Relaxed structures from a DFT study of SiClI3 adsorbed on Si-terminated C54-TiSi2(111)

They can include metastable forms and reference structures, such as a clean host or a free molecule. Learned potentials proposed many of the starting structures, and made any amorphous part.

A slab (ClI3Si49Ti24), relaxed in rev-vdW-DF2 with the first 30 atoms held:
77
Lattice="11.8869 0 0 -3.2621 11.4608 0 0 0 25" pbc="T T F"
Si 0.07 2.651 6
Si 6.014 2.651 6
Si 2.945 6.471 6
Si 8.889 6.471 6
Si -0.123 10.292 6
Si 5.82 10.292 6
Si 3.042 1.896 6.934
Si 8.986 1.896 6.934
Si -0.026 5.716 6.934
Si 5.917 5.716 6.934
Si 2.849 9.536 6.934
Si 8.792 9.536 6.934
Ti 5.072 0.384 7.256
Ti 11.016 0.384 7.256
Ti 2.004 4.204 7.256
Ti 7.947 4.204 7.256
Ti -1.065 8.024 7.256
Ti 4.879 8.024 7.256
Ti -0.968 3.448 8.19
Ti 4.975 3.448 8.19
Ti 1.907 7.269 8.19
Ti 7.85 7.269 8.19
Ti -1.162 11.089 8.19
Ti 4.782 11.089 8.19
Si 1.062 1.936 8.512
Si 7.005 1.936 8.512
Si 3.937 5.757 8.512
Si 9.88 5.757 8.512
Si 0.868 9.577 8.512
Si 6.812 9.577 8.512
Si 3.996 1.213 9.456
Si 9.923 1.227 9.453
Si 0.929 5.029 9.457
Si 6.87 5.032 9.456
Si -2.146 8.854 9.461
Si 3.801 8.851 9.454
Si 2.922 3.454 9.727
Si 8.864 3.462 9.74
Si -0.15 7.271 9.736
Si 5.79 7.268 9.726
Si 2.728 11.099 9.737
Si 8.646 11.107 9.739
Si -0.061 2.692 10.517
Si 5.895 2.7 10.543
Si 2.825 6.519 10.542
Si 8.765 6.517 10.546
Si -0.217 10.361 10.543
Si 5.701 10.353 10.503
Ti 1.996 1.197 11.133
Ti 7.936 1.178 11.142
Ti -1.076 5 11.133
Ti 4.866 5.003 11.117
Ti 1.796 8.818 11.12
Ti 7.729 8.822 11.128
Ti 4.916 0.454 11.897
Ti 1.888 4.29 11.883
Ti 7.789 4.272 11.897
Ti -1.198 8.074 11.906
Ti 4.723 8.082 11.89
Ti 10.89 0.454 12.01
Si -2.289 10.365 12.163
Si 3.81 2.757 12.271
Si 9.738 2.763 12.265
Si 0.749 6.565 12.265
Si 6.682 6.57 12.256
Si 3.578 10.382 12.262
Si 5.897 10.22 12.835
Si 6.146 2.603 12.906
Si 0.181 2.725 12.855
Si 3.087 6.43 12.908
Si 9.018 6.435 12.908
Si 0.03 10.223 12.911
I 11.604 0.026 14.975
I 7.652 0.53 15.866
I 10.169 3.671 16.149
Si 9.927 1.245 16.462
Cl 10.366 0.743 18.411

A slab (ClI3Si49Ti24), relaxed in rev-vdW-DF2 with the first 30 atoms held:
77
Lattice="11.8869 0 0 -3.2621 11.4608 0 0 0 25" pbc="T T F"
Si 0.07 2.651 6
Si 6.014 2.651 6
Si 2.945 6.471 6
Si 8.889 6.471 6
Si -0.123 10.292 6
Si 5.82 10.292 6
Si 3.042 1.896 6.934
Si 8.986 1.896 6.934
Si -0.026 5.716 6.934
Si 5.917 5.716 6.934
Si 2.849 9.536 6.934
Si 8.792 9.536 6.934
Ti 5.072 0.384 7.256
Ti 11.016 0.384 7.256
Ti 2.004 4.204 7.256
Ti 7.947 4.204 7.256
Ti -1.065 8.024 7.256
Ti 4.879 8.024 7.256
Ti -0.968 3.448 8.19
Ti 4.975 3.448 8.19
Ti 1.907 7.269 8.19
Ti 7.85 7.269 8.19
Ti -1.162 11.089 8.19
Ti 4.782 11.089 8.19
Si 1.062 1.936 8.512
Si 7.005 1.936 8.512
Si 3.937 5.757 8.512
Si 9.88 5.757 8.512
Si 0.868 9.577 8.512
Si 6.812 9.577 8.512
Si 3.999 1.211 9.458
Si 9.941 1.21 9.459
Si 0.929 5.031 9.457
Si 6.871 5.03 9.459
Si -2.14 8.852 9.457
Si 3.805 8.85 9.458
Si 2.921 3.453 9.737
Si 8.863 3.451 9.735
Si -0.146 7.271 9.734
Si 5.795 7.273 9.737
Si 2.727 11.092 9.736
Si 8.67 11.093 9.737
Si -0.048 2.702 10.542
Si 5.895 2.702 10.54
Si 2.825 6.521 10.539
Si 8.765 6.522 10.531
Si -0.245 10.347 10.534
Si 5.701 10.342 10.543
Ti 1.993 1.186 11.127
Ti 7.936 1.183 11.128
Ti -1.079 5.003 11.119
Ti 4.867 5.004 11.131
Ti 1.797 8.824 11.121
Ti 7.744 8.824 11.129
Ti 10.868 0.448 11.904
Ti 4.925 0.451 11.899
Ti 1.857 4.271 11.9
Ti 7.8 4.269 11.899
Ti -1.213 8.093 11.892
Ti 4.73 8.09 11.902
Si 3.806 2.752 12.265
Si 9.752 2.753 12.265
Si 0.732 6.572 12.26
Si 6.683 6.574 12.268
Si -2.325 10.396 12.263
Si 3.61 10.39 12.268
Si 0.201 2.606 12.904
Si 6.142 2.608 12.901
Si 3.065 6.435 12.901
Si 9.021 6.423 12.888
Si 0.012 10.242 12.895
Si 5.95 10.245 12.904
I -0.609 5.267 15.839
I 1.49 8.684 16
I 9.355 8.809 16.046
Si -0.551 7.543 16.757
Cl -0.53 7.444 18.809

A slab (ClI3Si49Ti24), relaxed in rev-vdW-DF2 with the first 30 atoms held:
77
Lattice="11.8869 0 0 -3.2621 11.4608 0 0 0 25" pbc="T T F"
Si 0.07 2.651 6
Si 6.014 2.651 6
Si 2.945 6.471 6
Si 8.889 6.471 6
Si -0.123 10.292 6
Si 5.82 10.292 6
Si 3.042 1.896 6.934
Si 8.986 1.896 6.934
Si -0.026 5.716 6.934
Si 5.917 5.716 6.934
Si 2.849 9.536 6.934
Si 8.792 9.536 6.934
Ti 5.072 0.384 7.256
Ti 11.016 0.384 7.256
Ti 2.004 4.204 7.256
Ti 7.947 4.204 7.256
Ti -1.065 8.024 7.256
Ti 4.879 8.024 7.256
Ti -0.968 3.448 8.19
Ti 4.975 3.448 8.19
Ti 1.907 7.269 8.19
Ti 7.85 7.269 8.19
Ti -1.162 11.089 8.19
Ti 4.782 11.089 8.19
Si 1.062 1.936 8.512
Si 7.005 1.936 8.512
Si 3.937 5.757 8.512
Si 9.88 5.757 8.512
Si 0.868 9.577 8.512
Si 6.812 9.577 8.512
Si 3.998 1.212 9.456
Si 9.939 1.211 9.456
Si 0.923 5.036 9.459
Si 6.871 5.032 9.453
Si -2.154 8.861 9.457
Si 3.802 8.852 9.458
Si 2.917 3.453 9.738
Si 8.862 3.45 9.725
Si 5.797 7.277 9.734
Si 2.731 11.093 9.724
Si 8.668 11.1 9.741
Si -0.162 7.287 9.752
Si -0.051 2.697 10.547
Si 5.892 2.701 10.539
Si 2.835 6.531 10.543
Si 8.776 6.54 10.522
Si -0.254 10.335 10.508
Si 5.702 10.343 10.543
Ti 1.993 1.181 11.131
Ti 7.934 1.184 11.12
Ti -1.08 5.001 11.127
Ti 4.867 5.002 11.124
Ti 1.793 8.832 11.135
Ti 7.738 8.825 11.14
Ti 4.953 0.471 11.875
Ti 10.855 0.451 11.901
Ti 7.788 4.25 11.888
Ti 1.863 4.26 11.906
Ti 4.733 8.089 11.897
Ti -1.203 8.092 12.01
Si 0.77 6.559 12.205
Si 3.809 2.748 12.268
Si 9.755 2.749 12.251
Si 6.673 6.566 12.257
Si -2.346 10.41 12.27
Si 3.613 10.392 12.253
Si -0.009 10.353 12.84
Si 0.203 2.607 12.91
Si 6.145 2.605 12.905
Si 8.993 6.325 12.854
Si 3.09 6.416 12.906
Si 5.947 10.243 12.906
I -1.294 7.777 15.111
I 2.506 9.159 15.863
I 2.588 0.18 16.311
Si 0.15 9.331 16.537
Cl -0.071 8.722 18.494

A slab (ClI3Si49Ti24), relaxed in rev-vdW-DF2 with the first 30 atoms held:
77
Lattice="11.8869 0 0 -3.2621 11.4608 0 0 0 25" pbc="T T F"
Si 0.07 2.651 6
Si 6.014 2.651 6
Si 2.945 6.471 6
Si 8.889 6.471 6
Si -0.123 10.292 6
Si 5.82 10.292 6
Si 3.042 1.896 6.934
Si 8.986 1.896 6.934
Si -0.026 5.716 6.934
Si 5.917 5.716 6.934
Si 2.849 9.536 6.934
Si 8.792 9.536 6.934
Ti 5.072 0.384 7.256
Ti 11.016 0.384 7.256
Ti 2.004 4.204 7.256
Ti 7.947 4.204 7.256
Ti -1.065 8.024 7.256
Ti 4.879 8.024 7.256
Ti -0.968 3.448 8.19
Ti 4.975 3.448 8.19
Ti 1.907 7.269 8.19
Ti 7.85 7.269 8.19
Ti -1.162 11.089 8.19
Ti 4.782 11.089 8.19
Si 1.062 1.936 8.512
Si 7.005 1.936 8.512
Si 3.937 5.757 8.512
Si 9.88 5.757 8.512
Si 0.868 9.577 8.512
Si 6.812 9.577 8.512
Si 3.996 1.213 9.456
Si 9.923 1.227 9.453
Si 0.929 5.029 9.457
Si 6.87 5.032 9.456
Si -2.146 8.854 9.461
Si 3.801 8.851 9.454
Si 2.922 3.454 9.727
Si 8.864 3.462 9.74
Si -0.15 7.272 9.736
Si 5.79 7.268 9.726
Si 2.728 11.099 9.737
Si 8.645 11.107 9.738
Si -0.061 2.692 10.517
Si 5.895 2.7 10.543
Si 2.825 6.519 10.542
Si 8.765 6.517 10.546
Si -0.217 10.361 10.543
Si 5.701 10.353 10.503
Ti 1.995 1.197 11.133
Ti 7.936 1.178 11.142
Ti -1.076 5.001 11.133
Ti 4.866 5.003 11.117
Ti 1.796 8.818 11.12
Ti 7.729 8.822 11.128
Ti 4.916 0.454 11.897
Ti 1.888 4.29 11.883
Ti 7.789 4.272 11.897
Ti -1.198 8.074 11.906
Ti 4.723 8.082 11.89
Ti 10.89 0.454 12.01
Si -2.289 10.365 12.162
Si 3.81 2.757 12.271
Si 9.737 2.763 12.265
Si 0.749 6.565 12.265
Si 6.682 6.571 12.256
Si 3.578 10.382 12.262
Si 5.897 10.221 12.836
Si 6.145 2.604 12.906
Si 0.181 2.725 12.855
Si 3.087 6.43 12.907
Si 9.018 6.435 12.908
Si 0.03 10.223 12.911
I 11.609 0.026 14.973
I 7.661 0.542 15.869
I 10.188 3.675 16.152
Si 9.939 1.25 16.463
Cl 10.379 0.745 18.411

A slab (ClI3Si49Ti24), relaxed in rev-vdW-DF2 with the first 30 atoms held:
77
Lattice="11.8869 0 0 -3.2621 11.4608 0 0 0 25" pbc="T T F"
Si 0.07 2.651 6
Si 6.014 2.651 6
Si 2.945 6.471 6
Si 8.889 6.471 6
Si -0.123 10.292 6
Si 5.82 10.292 6
Si 3.042 1.896 6.934
Si 8.986 1.896 6.934
Si -0.026 5.716 6.934
Si 5.917 5.716 6.934
Si 2.849 9.536 6.934
Si 8.792 9.536 6.934
Ti 5.072 0.384 7.256
Ti 11.016 0.384 7.256
Ti 2.004 4.204 7.256
Ti 7.947 4.204 7.256
Ti -1.065 8.024 7.256
Ti 4.879 8.024 7.256
Ti -0.968 3.448 8.19
Ti 4.975 3.448 8.19
Ti 1.907 7.269 8.19
Ti 7.85 7.269 8.19
Ti -1.162 11.089 8.19
Ti 4.782 11.089 8.19
Si 1.062 1.936 8.512
Si 7.005 1.936 8.512
Si 3.937 5.757 8.512
Si 9.88 5.757 8.512
Si 0.868 9.577 8.512
Si 6.812 9.577 8.512
Si 3.994 1.211 9.458
Si 9.94 1.211 9.457
Si 0.921 5.036 9.459
Si 6.868 5.03 9.454
Si -2.153 8.864 9.457
Si 3.804 8.854 9.456
Si 8.859 3.447 9.726
Si 2.919 3.454 9.739
Si -0.168 7.288 9.732
Si 5.797 7.278 9.737
Si 2.729 11.094 9.731
Si 8.671 11.1 9.741
Si -0.051 2.699 10.539
Si 5.89 2.699 10.543
Si 2.845 6.536 10.536
Si 8.76 6.526 10.509
Si -0.243 10.337 10.529
Si 5.704 10.342 10.542
Ti 1.992 1.184 11.141
Ti 7.934 1.183 11.12
Ti -1.086 5.004 11.127
Ti 4.867 5.004 11.129
Ti 1.804 8.834 11.134
Ti 7.742 8.82 11.14
Ti 4.949 0.468 11.887
Ti 10.86 0.451 11.9
Ti 1.866 4.259 11.909
Ti 7.788 4.262 11.884
Ti 4.729 8.097 11.896
Ti -1.192 8.082 11.984
Si 9.745 2.753 12.248
Si 0.783 6.552 12.159
Si 3.817 2.75 12.265
Si 6.659 6.565 12.277
Si -2.346 10.398 12.27
Si 3.611 10.395 12.272
Si 8.978 6.406 12.846
Si 0.188 2.611 12.898
Si 6.155 2.61 12.909
Si 3.087 6.427 12.901
Si 5.946 10.25 12.903
Si -0.004 10.341 12.876
I -0.482 8.063 15.192
I 9.566 4.506 15.969
I 1.693 4.749 16.242
Si -0.425 5.948 16.58
Cl -0.57 6.516 18.554
